Relaxed structures: amorphous As14Ge5Sb5Se76

A learned potential made each cell by melting and quenching, and DFT then relaxed it at 0 K.

A cell of the glass, with its volume free (As13Ge5Sb5Se74), relaxed in r2SCAN+rVV10:
97
Lattice="14.3388 0 0 0 14.3388 0 0 0 14.3388" pbc="T T T"
Se 8.15 0.047 0.175
Se 5.12 7.94 0.298
Se 14.06 0.865 0.448
Se 8.284 6.667 0.551
Se 11.418 8.653 0.81
As 1.628 12.516 0.848
Se 8.79 10.933 1.088
Se 6.448 11.144 1.337
Se 5.391 2.372 1.496
Se 14.131 11.043 1.62
Se 12.176 12.327 1.613
Se 1.574 5.836 1.71
Se 4.565 0.166 1.848
Ge 6.704 13.45 1.832
Se 2.037 8.223 1.946
Se 3.247 11.164 1.919
Se 6.787 5.465 1.997
Se 12.329 6.936 2.203
Se 9.217 2.699 2.707
Se 12.865 3.609 3.121
Se 12.673 13.828 3.4
Se 8.453 4.789 3.481
Se 8.97 8.08 3.664
Se 0.689 3.109 3.778
Se 5.376 8.625 3.943
Se 7.919 13.67 3.877
As 1.062 5.509 4.032
As 7.455 1.696 4.062
Se 1.549 8.646 4.201
As 11.187 7.345 4.267
Se 1.987 13.36 4.311
Sb 14.073 12 4.654
Se 11.825 9.636 4.81
Se 4.95 10.835 4.839
Se 3.312 5.339 4.973
Se 11.564 3.721 5.202
Ge 3.557 7.68 5.19
Sb 9.311 10.004 5.385
Se 4.636 1.609 5.727
Se 3.06 12.427 6.101
Se 8.454 2.092 6.235
Se 11.1 12.84 6.263
Se 13.02 4.757 6.698
Se 8.827 6.403 6.793
Sb 13.428 2.081 6.947
Se 13.342 13.28 6.884
As 5.743 9.88 6.975
Ge 6.306 2.598 7.102
Se 6.906 12.83 7.109
Se 0.526 9.632 7.16
Se 5.553 4.845 7.325
Se 3.943 8.314 7.47
Se 9.389 8.543 7.6
Sb 3.699 0.839 8.039
Se 10.352 11.655 8.166
Se 11.301 1.52 8.325
Se 5.193 11.754 8.424
Se 2.309 2.988 8.528
As 7.3 5.942 8.563
As 13.205 8.552 8.579
As 0.838 11.359 8.833
As 8.589 13.263 8.818
Se 0.64 6.948 8.983
Se 0.522 1.555 9.134
Se 5.968 1.524 9.191
Se 8.378 3.923 9.41
Se 10.545 4.791 9.631
Se 2.816 10.661 10.121
Se 13.943 5.206 10.163
Se 13.443 10.357 10.187
Se 7.615 11.818 10.467
Sb 12.086 2.052 10.739
Se 10.986 8.112 11.227
Se 3.529 7.47 11.366
Se 2.239 12.58 11.402
Se 12.863 13.935 11.428
Se 9.73 1.19 11.642
As 9.873 5.984 11.619
Se 3.918 2.229 11.744
Se 9.695 11.745 11.697
Se 5.972 5.04 12.414
Se 2.774 5.458 12.354
Se 5.239 0.419 12.452
As 0.362 5.376 12.481
Se 0.803 1.153 12.721
Se 7.738 3.52 12.801
Se 0.166 7.711 12.935
As 6.847 7.235 13.094
Se 3.741 9.06 13.11
Se 0.948 11.512 13.092
As 11.123 14.169 13.089
Ge 12.169 7.5 13.214
Se 11.452 5.237 13.317
Se 9.203 10.089 13.272
Se 2.527 2.612 13.588
Ge 6.609 1.73 13.88
Se 11.971 1.796 14.331

A cell of the glass, with its volume free (As15Ge5Sb5Se78), relaxed in r2SCAN+rVV10:
103
Lattice="14.6153 0 0 0 14.6153 0 0 0 14.6153" pbc="T T T"
As 0.63 3.236 0.144
Se 12.115 5.082 0.081
As 13.265 7.179 0.145
Se 1.55 1.109 0.807
Se 11.429 8.593 0.8
As 1.338 9.473 0.765
Se 12.007 1.569 0.902
Se 8.381 4.884 0.942
Se 5.091 12.585 0.914
Se 7.594 0.433 1.136
Se 7.098 8.446 1.14
Se 1.368 11.856 1.354
Se 4.597 5.619 1.466
Se 3.588 9.024 1.581
Se 14.604 6.937 2.143
Ge 3.513 11.337 2.188
As 8.03 6.605 2.516
Se 10.229 13.1 2.478
Se 0.208 0.739 2.699
Se 10.749 2.39 2.68
As 6.105 13.931 2.654
Ge 9.214 0.564 2.907
Se 4.784 1.324 2.853
Sb 13.385 4.797 3.012
Se 2.278 3.857 3.141
Se 5.921 5.757 3.421
As 13.075 11.13 3.372
Se 11.269 6.146 3.733
Se 6.619 10.61 3.813
Se 12.102 13.265 3.946
Ge 1.614 1.879 4.283
Se 7.076 2.931 4.368
Se 11.245 9.885 4.362
Se 2.349 7.529 4.531
Se 3.508 11.345 4.598
Se 3.577 0.603 4.769
As 12.512 7.908 4.831
Se 7.772 8.872 4.914
Se 8.079 0.834 4.991
Ge 1.935 5.287 5.045
Se 1.526 12.593 5.002
Se 14.364 11.121 5.432
Se 8.678 4.339 5.48
Se 14.233 5.035 5.532
As 6.457 12.252 5.647
Se 8.81 12.119 6.225
Se 0.465 2.212 6.34
Sb 4.179 7.343 6.42
Se 11.315 0.434 6.744
Se 3.568 4.78 6.67
Se 7.478 5.907 6.724
Se 11.314 7.394 6.915
As 8.225 9.937 7.052
Se 5.954 10.685 7.42
Se 1.441 0.381 7.644
Se 11.445 4.052 7.747
As 4.393 1.397 7.889
Se 11.4 9.395 8.056
Se 11.337 13.189 8.058
Se 10.343 2.106 8.242
Se 2.38 8.132 8.154
Se 6.776 1.454 8.323
Se 4.364 13.602 8.255
As 6.351 4.987 8.701
Se 0.229 5.461 8.709
Se 13.708 9.574 8.713
Se 13.516 13.247 9.1
As 6.633 13.747 9.099
Se 13.337 3.623 9.162
Se 6.211 7.316 9.248
Se 1.495 1.415 9.725
Se 3.744 2.195 10.075
Se 8.177 4.097 10.083
Sb 3.737 7.741 10.342
Se 13.194 11.252 10.269
Se 9.735 7.497 10.415
As 2.287 11.034 10.406
Se 1.441 4.925 10.621
Se 4.549 10.231 10.65
Se 9.079 0.504 10.872
Se 8.947 11.502 11.117
Se 11.825 7.597 11.413
Se 5.972 13.823 11.421
Se 1.209 9.066 11.487
Se 8.584 5.794 11.621
Sb 11.515 0.786 11.713
Se 0.768 13.906 12.236
Se 0.165 5.985 12.323
Se 2.568 12.427 12.337
As 8.169 13.461 12.349
As 12.834 4.461 12.383
Se 11.752 12.977 12.699
Se 14.128 2.45 12.757
Se 5.872 3.663 12.802
Se 9.138 10.115 12.998
Sb 11.687 9.716 13.078
Se 2.628 9.009 13.424
Se 6.803 7.538 13.597
Se 2.626 4.12 13.689
Se 10.419 1.986 13.76
Se 13.757 13.317 13.896
Se 4.336 2.478 14.096
Ge 6.335 5.357 14.461

A cell of the glass, with its volume free (As13Ge5Sb5Se74), relaxed in r2SCAN+rVV10:
97
Lattice="14.2518 0 0 0 14.2518 0 0 0 14.2518" pbc="T T T"
Se 9.414 1.589 0.547
Se 6.53 7.025 0.729
Se 10.767 7.796 0.844
Se 13.258 1.445 0.875
Se 13.591 10.089 0.914
Se 4.037 13.987 0.961
As 2.201 1.352 1.439
Se 4.031 4.803 1.361
Se 12.6 4.443 1.46
As 1.728 10.61 1.471
Ge 13.329 12.345 1.615
As 6.526 11.746 1.737
Se 8.272 10.105 1.936
Ge 11.201 0.962 2.015
Se 8.635 4.428 1.96
Se 2.942 6.576 2.289
As 7.965 6.677 2.597
Se 11.228 12.905 2.624
Se 3.433 2.978 2.757
Sb 12.565 7.481 2.776
Se 1.08 12.473 2.906
Ge 10.764 4.377 2.989
Se 4.684 10.889 3.09
Se 7.488 12.895 3.741
Se 6.191 5.661 3.98
Se 12.19 9.777 3.964
Se 11.045 2.245 4.055
Se 4.599 7.287 4.088
Se 0.325 4.056 4.344
Se 5.777 1.68 4.377
Se 11.015 6.191 4.488
Se 1.288 7.963 4.749
As 5.541 12.236 4.928
Se 4.203 0.099 5.029
Se 7.579 8.59 5.648
Ge 1.392 5.726 5.673
As 13.205 12.458 5.9
Se 7.463 1.533 6.039
Se 9.165 10.287 5.992
Se 11.047 13.533 5.996
Se 0.499 0.044 6.067
Se 3.624 4.985 6.061
Se 11.277 9.275 6.075
Sb 12.907 3.803 6.311
Se 8.769 4.745 6.579
Se 2.879 10.934 6.681
Se 1.256 9.27 6.759
Se 2.884 2.886 6.893
Sb 6.554 3.599 7.384
Se 13.862 1.577 7.599
Se 0.014 5.689 7.582
Se 10.151 1.966 7.727
Ge 7.687 7.774 7.913
Se 9.556 6.328 8.122
As 4.979 10.496 8.085
Se 12.96 11.534 8.171
As 11.072 14.044 8.338
Se 9.127 12.632 8.632
Se 5.769 6.511 8.653
Se 5.143 12.811 8.903
Se 3.498 2.849 9.135
Se 7.318 2.229 9.557
Se 7.948 9.457 9.591
Se 14.219 12.889 9.595
Se 9.849 2.837 9.865
Se 12.456 3.342 10.052
Se 4.227 9.611 10.103
Se 12.073 5.717 10.198
Se 1.626 7.219 10.237
Se 1.652 11.269 10.15
Se 1.718 3.629 10.484
Se 9.83 8.439 10.673
Se 8.325 13.447 10.693
As 6.173 6.998 11.03
Se 11.4 10.096 11.14
As 4.577 12.163 11.142
As 13.666 7.285 11.181
Se 4.462 0.58 11.525
Se 6.597 3.303 11.556
Se 7.834 5.298 11.633
Sb 1.218 1.458 11.794
Se 4.369 5.641 11.922
Se 12.893 2.473 12.188
Se 0.87 10.444 12.198
Se 6.732 11.589 12.218
As 10.24 13.372 12.209
Se 2.838 7.377 12.252
Se 10.501 11.116 13.057
Se 14.022 6.373 13.36
Se 5.373 0.841 13.67
Sb 11.504 5.707 13.708
Se 2.287 11.799 13.664
Se 2.173 2.789 13.792
Se 5.569 10.062 13.751
Se 13.402 13.676 13.909
Se 8.651 13.801 13.966
As 7.695 8.958 14.117

A cell of the glass, with its volume free (As15Ge5Sb5Se78), relaxed in r2SCAN+rVV10:
103
Lattice="14.5256 0 0 0 14.5256 0 0 0 14.5256" pbc="T T T"
As 11.107 10.436 0.05
Se 12.915 12.053 0.049
Se 5.903 6.061 0.163
Se 11.606 5.948 0.317
Se 9.204 11.62 0.935
Se 2.134 13.325 1.138
Se 6.941 2.755 1.508
Se 0.871 9.255 1.526
Se 2.603 6.289 1.793
Se 10.389 2.471 1.92
Se 14.121 4.205 1.899
Se 11.846 9.05 1.885
As 10.146 13.441 2.196
Se 1.904 4.128 2.406
Se 8.309 5.893 2.635
Se 4.674 10.235 2.573
Sb 5.682 6.073 2.744
Se 8.368 8.259 2.732
As 13.611 10.437 2.771
Se 3.514 14.296 2.821
Se 13.428 0.431 2.919
Se 5.341 3.516 3.131
Se 8.031 14.115 3.108
As 8.442 2.039 3.238
Ge 2.463 9.686 3.189
Sb 13.854 6.346 3.52
As 12.147 2.4 3.612
Se 11.029 12.07 3.996
Se 11.356 5.871 4.201
As 6.837 8.642 4.544
Se 1.647 11.534 4.452
Se 7.571 10.974 4.652
Sb 5.07 11.718 4.718
Ge 12.352 13.884 4.735
Se 2.14 14.502 4.705
Se 2.517 7.954 4.834
Se 13.26 9.201 4.86
Se 2.67 2.355 5.195
Se 10.951 1.164 5.406
Se 3.787 5.022 5.395
Se 5.594 1.344 5.765
Se 0.067 5.329 5.829
Sb 0.989 9.659 6.141
Se 8.077 7.42 6.189
Ge 12.287 5.638 6.357
Se 13.724 12.914 6.409
Se 7.702 0.651 6.686
Se 4.392 10.015 6.73
Se 13.845 2.159 6.881
Se 5.534 4.736 6.931
Se 1.665 2.271 7.319
Se 4.479 0.079 7.438
Se 10.281 10.945 7.357
Se 10.691 4.224 7.462
Se 6.251 6.9 7.551
Se 12.478 7.612 7.729
As 13.609 0.092 8.124
As 8.061 11.251 8.24
Se 11.183 0.137 8.413
Se 4.768 11.63 8.453
Se 7.474 1.899 8.621
Se 10.344 7.555 8.736
Se 5.248 1.231 9.331
Se 11.523 10.934 9.325
Se 10.473 5.348 9.525
Se 0.248 5.098 9.593
Se 7.676 9.379 9.709
Se 0.442 8.791 9.806
Se 2.963 11.663 9.795
Se 8.514 12.944 9.916
As 10.903 13.094 10.241
Se 6.807 5.207 10.34
Se 3.293 5.879 10.278
Se 12.996 2.228 10.644
Se 2.104 2.191 10.728
As 13.602 6.99 10.687
Se 5.309 6.801 11.15
Se 14.107 13.294 11.228
As 0.266 3.629 11.504
Ge 3.619 3.857 11.524
Se 6.027 3.36 11.603
Sb 9.167 10.011 11.745
As 1.797 8.667 11.811
Se 10.335 7.644 11.908
As 9.54 1.383 12.134
Se 4.873 13.569 12.165
Ge 13.18 0.622 12.4
As 13.61 11.219 12.401
Se 5.319 9.906 12.594
Se 1.43 10.88 12.751
Se 9.445 3.717 12.884
Se 0.139 7.272 12.887
Se 11.729 4.25 13.15
Se 7.361 9.224 13.521
Se 11.155 0.396 13.592
Se 5.86 0.646 13.575
Se 8.125 0.077 13.676
Se 4.621 11.798 13.743
Se 2.035 0.254 13.84
Se 2.956 3.965 13.783
Se 0.041 1.51 14.126
As 3.599 6.261 14.072
Se 9.644 7.018 14.14

A cell of the glass, with its volume free (As13Ge5Sb5Se74), relaxed in r2SCAN+rVV10:
97
Lattice="14.3302 0 0 0 14.3302 0 0 0 14.3302" pbc="T T T"
As 5.719 1.53 0.068
Se 13.988 10.763 0.307
Sb 13.766 0.726 0.607
Se 4.204 14.01 0.573
Se 7.906 0.619 0.718
Sb 9.621 6.972 0.713
Se 5.134 3.536 0.937
Se 3.223 9.725 0.953
Se 1.753 11.553 0.969
Se 14.286 7.026 1.137
Se 6.124 11.588 1.352
Se 11.333 5.204 1.502
Se 7.248 9.567 1.812
Se 7.529 6.344 2.312
Se 1.891 6.592 2.334
Se 10.97 8.678 2.299
Se 7.339 13.408 2.345
Se 8.088 4.113 2.542
Se 13.403 2.442 2.554
As 12.495 6.882 2.812
Se 1.792 0.94 2.885
Se 3.863 14.144 2.886
Se 2.791 8.672 2.999
Se 0.013 13.439 3.384
Se 10.774 14.268 3.558
Se 3.213 3.467 3.851
Se 12.212 11.695 4.063
As 12.943 0.887 4.334
Se 9.648 4.086 4.337
Se 6.263 9.348 4.404
Se 4.664 5.309 4.465
Se 13.539 9.726 4.657
Se 7.58 1.092 5.12
Se 14.102 4.707 5.061
As 7.453 11.354 5.176
Sb 8.313 8.089 5.475
Se 9.558 14.304 5.618
Ge 1.713 3.493 5.706
As 7.736 3.463 5.677
As 3.22 6.455 6.004
Se 5.646 12.686 6.057
Se 12.322 12.565 6.282
Se 1.123 1.266 6.354
Se 11.683 6.535 6.805
Se 2.336 12.457 6.76
As 13.654 10.529 6.915
Se 6.943 6.446 6.979
As 4.29 10.936 6.973
Se 8.275 10.173 7.101
Se 11.9 2.673 7.2
As 13.208 4.716 7.306
Se 4.921 7.546 7.383
Se 2.761 4.584 7.491
Se 0.374 7.76 7.539
Se 8.804 3.471 7.828
Se 11.64 9.786 8
Se 13.869 1.721 8.073
Se 2.054 9.034 8.638
Se 6.853 2.59 8.845
As 12.511 7.686 8.766
Se 1.281 12.629 8.814
Se 7.882 13.307 8.76
Se 4.642 0.231 8.938
Se 4.913 10.844 9.304
Se 5.407 4.325 9.467
Se 9.357 7.552 9.69
Se 11.475 12.821 9.839
Ge 2.505 0.007 9.974
Se 11.211 4.636 10.134
As 5.878 12.902 10.115
Se 1.92 2.299 10.261
Ge 9.359 13.646 10.594
Se 8.8 9.62 10.681
Se 2.26 5.703 10.759
Se 9.58 1.644 10.926
Sb 2.69 8.246 11.06
Se 13.008 14.01 11.205
Se 5.935 7.163 11.277
Ge 10.184 6.231 11.539
As 11.081 9.882 11.472
Se 12.795 3.626 11.685
Se 0.206 8.261 11.871
Ge 11.663 1.533 12.019
Se 5.711 1.493 12.099
Sb 5.816 4.53 12.061
Se 2.245 13.69 12.205
Se 14.076 10.544 12.292
Se 8.555 12.304 12.448
As 2.506 1.857 12.581
Se 3.256 4.883 12.752
Se 11.407 7.787 12.914
Se 8.904 5.137 13.16
Se 10.589 11.486 13.241
Se 5.958 7.93 13.472
Se 0.395 2.754 13.572
Se 8.044 8.987 13.809
Se 11.246 1.159 14.296

A cell of the glass, with its volume free (As15Ge5Sb5Se78), relaxed in r2SCAN+rVV10:
103
Lattice="14.6255 0 0 0 14.6255 0 0 0 14.6255" pbc="T T T"
Se 1.846 1.836 0.081
Se 13.166 4.199 0.127
Se 12.955 10.479 0.088
Sb 7.931 12.454 0.24
Sb 0.73 9.417 0.263
As 4.594 6.131 0.759
Se 10.463 12.656 0.982
Se 5.874 1.018 1.052
As 3.9 10.808 1.207
Se 9.636 1.779 1.328
Se 13.454 0.312 1.435
Se 7.388 4.66 1.389
Se 6.768 8.522 1.386
Se 10.262 8.2 1.685
Se 2.717 4.956 1.767
Se 1.661 11.103 2.009
Se 2.573 0.831 2.074
Ge 12.315 9.38 2.071
Ge 9.843 14.348 2.52
Sb 7.472 2.318 2.693
Se 5.02 7.552 2.671
Se 5.054 12.3 2.693
Se 14.014 7.817 2.76
As 7.748 10.053 3.005
Ge 0.457 0.588 3.157
Se 11.155 3.611 3.356
As 14.561 4.19 3.628
Se 7.811 14.011 3.569
Se 9.875 7.198 3.746
As 3.377 5.444 4.013
Se 12.313 10.77 4.001
Se 5.785 10.687 4.238
Se 11.58 14.584 4.156
Se 0.456 13.239 4.512
Se 12.543 5.044 4.599
Se 4.169 3.27 4.774
Ge 13.817 9.085 4.768
Se 14.578 2.151 4.869
Se 8.487 8.771 4.902
Se 10.629 1.944 4.959
Se 1.226 5.625 5.086
Se 1.326 9.771 5.563
Se 5.348 14.55 5.976
Se 6.052 6.245 6.089
Se 7.108 2.946 6.243
Se 4.175 7.666 6.249
Se 3.796 12.787 6.17
Se 1.692 13.856 6.397
Se 12.773 7.879 6.54
As 5.096 4.171 6.853
Se 8.741 11.785 6.911
Sb 8.848 14.418 6.885
Se 10.021 4.919 7.039
Se 0.295 10.84 7.383
Se 4.599 9.573 7.571
Se 11.362 13.853 7.769
Se 8.714 3.127 7.964
As 1.713 3.841 8.179
As 5.322 0.693 8.314
As 14.063 8.797 8.372
Se 1.765 6.204 8.738
Se 12.438 1.012 8.859
Se 10.171 6.36 8.871
Se 7.547 0.152 9.149
Se 8.005 7.221 9.12
Se 14.131 3.691 9.15
Se 9.441 11.902 9.161
Se 3.985 13.502 9.172
Se 3.139 9.458 9.433
Se 12.16 9.876 9.425
Se 3.068 3.448 10.187
Se 14.619 12.725 10.199
Se 7.977 10.42 10.29
As 14.622 5.736 10.371
Ge 13.052 14.396 10.847
Sb 7.391 5.437 10.895
Se 2.141 1.449 11.023
Se 4.953 6.293 11.102
Se 4.678 9.961 11.203
Se 3.949 0.005 11.278
As 13.356 10.905 11.263
Se 0.532 9.301 11.415
Se 9.521 2.072 11.514
Se 11.154 3.752 11.616
Se 11.167 13.212 11.618
Se 10.315 7.801 11.942
As 9.765 10.155 11.956
Se 1.258 4.901 12.256
Se 13.619 1.349 12.593
As 5.311 8.067 12.663
Se 8.054 14.059 12.829
Se 1.607 10.859 12.868
Se 5.53 12.098 12.873
Se 8.536 6.672 12.951
As 10.275 0.343 13.069
Se 7.312 3.703 13.848
Se 11.105 4.751 13.753
Se 14.546 5.918 13.937
Se 3.297 7.695 13.941
Se 8.404 10.03 13.869
Se 5.247 2.617 14.048
As 0.326 0.013 14.135
Se 3.749 12.642 14.214
